Relaxed structures from a DFT study of SiCl4 adsorbed on amorphous Si3N4 with 4.3 F and 4.3 NH per nm²

They can include metastable forms and reference structures, such as a clean host or a free molecule. Learned potentials proposed many of the starting structures, and made any amorphous part.

A slab (Cl4F5H18N41Si32), relaxed in r2SCAN+rVV10 with the first 39 atoms held:
100
Lattice="10.7284 0 0 0.5929 10.8538 0 0 0 30" pbc="T T F"
H 2.188 4.547 5
H 5.754 2.33 5.18
H 10.494 4.261 5.169
H 3.997 7.335 5.398
H 6.981 8.052 5.417
H 3.483 2.948 5.589
H 6.258 10.457 5.727
H 5.228 4.859 5.786
Si 1.007 4.577 5.898
H 1.956 8.568 6.009
H 10.335 1.802 6.179
N 3.734 6.919 6.282
Si 5.192 1.868 6.478
N 3.711 2.662 6.536
N 8.811 6.255 6.483
H 2.967 10.382 6.474
N 5.474 0.144 6.553
H 8.732 0.884 6.606
H 11.187 8.916 6.608
N 0.959 6.191 6.706
Si 7.428 7.49 6.714
N 8.138 0.096 6.828
Si 4.791 5.75 6.882
Si 2.231 7.385 6.867
N 10.335 8.554 7.019
N 1.193 3.546 7.276
Si 10.277 6.88 7.401
N 3.258 10.443 7.433
Si 10.619 2.415 7.501
N 6.178 6.616 7.522
Si 6.697 0.455 7.707
N 6.376 2.136 7.84
Si 2.889 3.427 7.774
Si 9.291 9.658 7.783
Si 8.696 4.95 7.914
N 7.897 8.588 7.904
N 9.094 3.269 7.985
N 3.942 4.813 8.137
N 2.371 7.853 8.543
Si 2.267 0.8 8.617
N 0.543 1.139 8.561
Si 3.482 9.263 8.638
Si 7.495 3.033 8.815
N 9.793 5.961 8.792
N 7.269 4.74 8.884
N 3.086 2.27 9.002
N 4.981 8.645 9.031
Si 6.641 8.918 9.039
Si 6.42 6.199 9.212
N 7.107 10.532 9.348
N 9.647 10.511 9.313
Si 3.924 5.094 9.827
N 3.424 10.566 9.81
Si 10.528 0.254 9.894
Si 1.956 7.071 10.112
N 7.054 7.58 10.074
N 5.005 6.294 10.233
N 2.298 5.34 10.29
N 7.786 2.448 10.417
Si 10.015 5.752 10.461
Si 8.43 10.327 10.518
Si 3.657 2.459 10.633
N 4.651 3.801 10.637
Si 4.69 7.946 10.636
N 0.961 9.679 10.625
N 11.096 7.054 10.745
N 10.493 4.108 10.825
N 3.028 7.998 11.147
N 4.747 1.269 11.221
Si 9.422 2.744 11.232
N 10.479 1.358 11.255
Si 1.424 4.242 11.348
Si 4.372 10.709 11.269
Si 10.638 8.566 11.444
N 8.957 8.859 11.375
Si 6.464 1.748 11.481
N 8.706 6.023 11.538
Si 7.921 7.513 11.51
N 2.205 2.709 11.566
H 4.978 4.1 11.552
N 5.269 9.274 11.62
N 7.377 0.384 11.888
Si 2.129 9.362 11.866
Si 1.269 1.399 12.21
H 8.628 5.404 12.334
N 2.928 10.844 12.318
H 5.524 9.128 12.589
F 6.316 2.781 12.684
F 8.977 3.046 12.731
F 1.371 4.925 12.79
F 7.046 7.578 12.846
H 8.006 10.774 12.783
N 0.86 8.784 12.883
Cl 4.466 5.71 13.612
H 0.963 8.093 13.614
F 0.793 1.776 13.67
Cl 3.787 2.723 14.854
Si 4.676 4.494 15.229
Cl 6.641 4.241 15.61
Cl 3.783 5.384 16.809

A slab (Cl4F5H18N41Si32), relaxed in r2SCAN+rVV10 with the first 39 atoms held:
100
Lattice="10.7284 0 0 0.5929 10.8538 0 0 0 30" pbc="T T F"
H 2.188 4.547 5
H 5.754 2.33 5.18
H 10.494 4.261 5.169
H 3.997 7.335 5.398
H 6.981 8.052 5.417
H 3.483 2.948 5.589
H 6.258 10.457 5.727
H 5.228 4.859 5.786
Si 1.007 4.577 5.898
H 1.956 8.568 6.009
H 10.335 1.802 6.179
N 3.734 6.919 6.282
Si 5.192 1.868 6.478
N 3.711 2.662 6.536
N 8.811 6.255 6.483
H 2.967 10.382 6.474
N 5.474 0.144 6.553
H 8.732 0.884 6.606
H 11.187 8.916 6.608
N 0.959 6.191 6.706
Si 7.428 7.49 6.714
N 8.138 0.096 6.828
Si 4.791 5.75 6.882
Si 2.231 7.385 6.867
N 10.335 8.554 7.019
N 1.193 3.546 7.276
Si 10.277 6.88 7.401
N 3.258 10.443 7.433
Si 10.619 2.415 7.501
N 6.178 6.616 7.522
Si 6.697 0.455 7.707
N 6.376 2.136 7.84
Si 2.889 3.427 7.774
Si 9.291 9.658 7.783
Si 8.696 4.95 7.914
N 7.897 8.588 7.904
N 9.094 3.269 7.985
N 3.942 4.813 8.137
N 2.371 7.853 8.543
Si 2.267 0.8 8.617
N 0.543 1.138 8.561
Si 3.482 9.263 8.637
Si 7.495 3.032 8.816
N 9.794 5.959 8.793
N 7.269 4.739 8.883
N 3.085 2.271 9.003
N 4.98 8.64 9.024
Si 6.639 8.917 9.037
Si 6.42 6.198 9.211
N 7.106 10.531 9.345
N 9.647 10.511 9.314
Si 3.923 5.098 9.827
N 3.425 10.567 9.809
Si 10.528 0.254 9.894
Si 1.954 7.074 10.111
N 7.059 7.578 10.068
N 5.007 6.294 10.238
N 2.295 5.342 10.282
N 7.785 2.449 10.421
Si 10.016 5.754 10.462
Si 8.428 10.328 10.516
Si 3.658 2.458 10.632
N 4.644 3.806 10.643
Si 4.686 7.946 10.633
N 0.961 9.679 10.625
N 11.095 7.057 10.746
N 10.495 4.111 10.834
N 3.026 7.998 11.146
N 4.748 1.27 11.216
Si 9.423 2.744 11.235
N 10.481 1.359 11.254
Si 1.429 4.245 11.346
Si 4.376 10.709 11.265
Si 10.634 8.569 11.444
N 8.951 8.859 11.377
Si 6.465 1.747 11.486
N 8.705 6.024 11.537
Si 7.917 7.511 11.508
N 2.208 2.71 11.569
H 4.987 4.094 11.553
N 5.279 9.276 11.602
N 7.381 0.385 11.89
Si 2.129 9.36 11.868
Si 1.271 1.399 12.208
H 8.636 5.408 12.337
N 2.928 10.844 12.315
H 5.528 9.132 12.572
F 6.307 2.769 12.697
F 8.976 3.042 12.733
F 1.405 4.938 12.785
F 7.03 7.565 12.838
H 7.966 10.746 12.77
N 0.855 8.789 12.884
H 0.957 8.107 13.621
F 0.795 1.786 13.666
Cl 3.952 8.051 14.618
Cl 5.015 0.064 14.751
Si 4.284 9.722 15.728
Cl 2.553 10.699 16.011
Cl 5.091 9.175 17.495

A slab (Cl4F5H18N41Si32), relaxed in r2SCAN+rVV10 with the first 39 atoms held:
100
Lattice="10.7284 0 0 0.5929 10.8538 0 0 0 30" pbc="T T F"
H 2.188 4.547 5
H 5.754 2.33 5.18
H 10.494 4.261 5.169
H 3.997 7.335 5.398
H 6.981 8.052 5.417
H 3.483 2.948 5.589
H 6.258 10.457 5.727
H 5.228 4.859 5.786
Si 1.007 4.577 5.898
H 1.956 8.568 6.009
H 10.335 1.802 6.179
N 3.734 6.919 6.282
Si 5.192 1.868 6.478
N 3.711 2.662 6.536
N 8.811 6.255 6.483
H 2.967 10.382 6.474
N 5.474 0.144 6.553
H 8.732 0.884 6.606
H 11.187 8.916 6.608
N 0.959 6.191 6.706
Si 7.428 7.49 6.714
N 8.138 0.096 6.828
Si 4.791 5.75 6.882
Si 2.231 7.385 6.867
N 10.335 8.554 7.019
N 1.193 3.546 7.276
Si 10.277 6.88 7.401
N 3.258 10.443 7.433
Si 10.619 2.415 7.501
N 6.178 6.616 7.522
Si 6.697 0.455 7.707
N 6.376 2.136 7.84
Si 2.889 3.427 7.774
Si 9.291 9.658 7.783
Si 8.696 4.95 7.914
N 7.897 8.588 7.904
N 9.094 3.269 7.985
N 3.942 4.813 8.137
N 2.371 7.853 8.543
Si 2.268 0.8 8.618
N 0.544 1.14 8.561
Si 3.482 9.263 8.637
Si 7.495 3.033 8.816
N 9.793 5.96 8.793
N 7.269 4.739 8.884
N 3.085 2.271 9.004
N 4.979 8.641 9.029
Si 6.639 8.917 9.036
Si 6.419 6.199 9.212
N 7.105 10.531 9.342
N 9.647 10.514 9.311
Si 3.922 5.097 9.827
N 3.424 10.566 9.81
Si 10.527 0.257 9.894
Si 1.954 7.073 10.111
N 7.055 7.579 10.071
N 5.007 6.293 10.238
N 2.294 5.341 10.283
N 7.786 2.451 10.42
Si 10.015 5.754 10.461
Si 8.428 10.331 10.511
Si 3.655 2.458 10.635
N 4.643 3.805 10.644
Si 4.689 7.945 10.637
N 0.959 9.681 10.625
N 11.095 7.058 10.744
N 10.493 4.111 10.833
N 3.026 7.998 11.148
N 4.745 1.27 11.22
Si 9.421 2.743 11.236
N 10.48 1.36 11.257
Si 1.426 4.245 11.347
Si 4.373 10.709 11.268
Si 10.634 8.569 11.441
N 8.952 8.862 11.373
Si 6.462 1.748 11.486
N 8.706 6.027 11.538
Si 7.918 7.515 11.509
N 2.205 2.71 11.572
H 4.985 4.094 11.554
N 5.271 9.274 11.616
N 7.381 0.387 11.881
Si 2.128 9.362 11.864
Si 1.269 1.398 12.214
H 8.633 5.41 12.336
N 2.927 10.843 12.317
H 5.549 9.137 12.58
F 6.309 2.781 12.688
F 8.977 3.044 12.735
F 1.399 4.94 12.785
F 7.032 7.568 12.839
H 7.958 10.735 12.753
N 0.858 8.783 12.883
H 0.965 8.082 13.603
F 0.794 1.775 13.674
Cl 5.362 0.116 14.805
Cl 9.17 10.204 14.958
Si 7.088 0.388 15.855
Cl 7.543 2.348 15.874
Cl 7.41 10.56 17.737

A slab (Cl4F5H18N41Si32), relaxed in r2SCAN+rVV10 with the first 39 atoms held:
100
Lattice="10.7284 0 0 0.5929 10.8538 0 0 0 30" pbc="T T F"
H 2.188 4.547 5
H 5.754 2.33 5.18
H 10.494 4.261 5.169
H 3.997 7.335 5.398
H 6.981 8.052 5.417
H 3.483 2.948 5.589
H 6.258 10.457 5.727
H 5.228 4.859 5.786
Si 1.007 4.577 5.898
H 1.956 8.568 6.009
H 10.335 1.802 6.179
N 3.734 6.919 6.282
Si 5.192 1.868 6.478
N 3.711 2.662 6.536
N 8.811 6.255 6.483
H 2.967 10.382 6.474
N 5.474 0.144 6.553
H 8.732 0.884 6.606
H 11.187 8.916 6.608
N 0.959 6.191 6.706
Si 7.428 7.49 6.714
N 8.138 0.096 6.828
Si 4.791 5.75 6.882
Si 2.231 7.385 6.867
N 10.335 8.554 7.019
N 1.193 3.546 7.276
Si 10.277 6.88 7.401
N 3.258 10.443 7.433
Si 10.619 2.415 7.501
N 6.178 6.616 7.522
Si 6.697 0.455 7.707
N 6.376 2.136 7.84
Si 2.889 3.427 7.774
Si 9.291 9.658 7.783
Si 8.696 4.95 7.914
N 7.897 8.588 7.904
N 9.094 3.269 7.985
N 3.942 4.813 8.137
N 2.371 7.853 8.543
Si 2.267 0.8 8.616
N 0.543 1.138 8.56
Si 3.482 9.263 8.637
Si 7.495 3.033 8.816
N 9.793 5.96 8.792
N 7.269 4.739 8.883
N 3.085 2.27 9.002
N 4.981 8.642 9.032
Si 6.641 8.917 9.039
Si 6.42 6.199 9.211
N 7.107 10.531 9.347
N 9.648 10.511 9.314
Si 3.924 5.097 9.826
N 3.425 10.567 9.808
Si 10.529 0.254 9.895
Si 1.955 7.073 10.112
N 7.059 7.577 10.07
N 5.008 6.293 10.237
N 2.298 5.341 10.285
N 7.786 2.447 10.418
Si 10.015 5.753 10.46
Si 8.429 10.328 10.516
Si 3.658 2.457 10.631
N 4.651 3.8 10.63
Si 4.686 7.944 10.639
N 0.962 9.679 10.626
N 11.095 7.056 10.745
N 10.494 4.109 10.824
N 3.025 7.998 11.15
N 4.748 1.268 11.22
Si 9.424 2.743 11.231
N 10.483 1.36 11.255
Si 1.426 4.244 11.342
Si 4.373 10.707 11.264
Si 10.636 8.568 11.443
N 8.954 8.86 11.375
Si 6.465 1.747 11.484
H 5.009 4.083 11.534
N 8.706 6.024 11.539
Si 7.92 7.513 11.509
N 2.21 2.713 11.569
N 5.275 9.274 11.615
N 7.381 0.386 11.89
Si 2.129 9.361 11.872
Si 1.273 1.401 12.211
H 8.634 5.407 12.337
N 2.929 10.846 12.314
H 5.489 9.117 12.593
F 6.309 2.78 12.687
F 8.977 3.047 12.729
F 1.377 4.934 12.781
F 7.042 7.574 12.844
H 7.986 10.759 12.776
N 0.853 8.789 12.884
H 0.949 8.113 13.628
F 0.801 1.783 13.67
Cl 4.535 5.581 13.752
Cl 3.895 8.638 14.838
Si 3.833 6.661 15.31
Cl 1.922 6.155 15.707
Cl 4.992 6.329 16.927
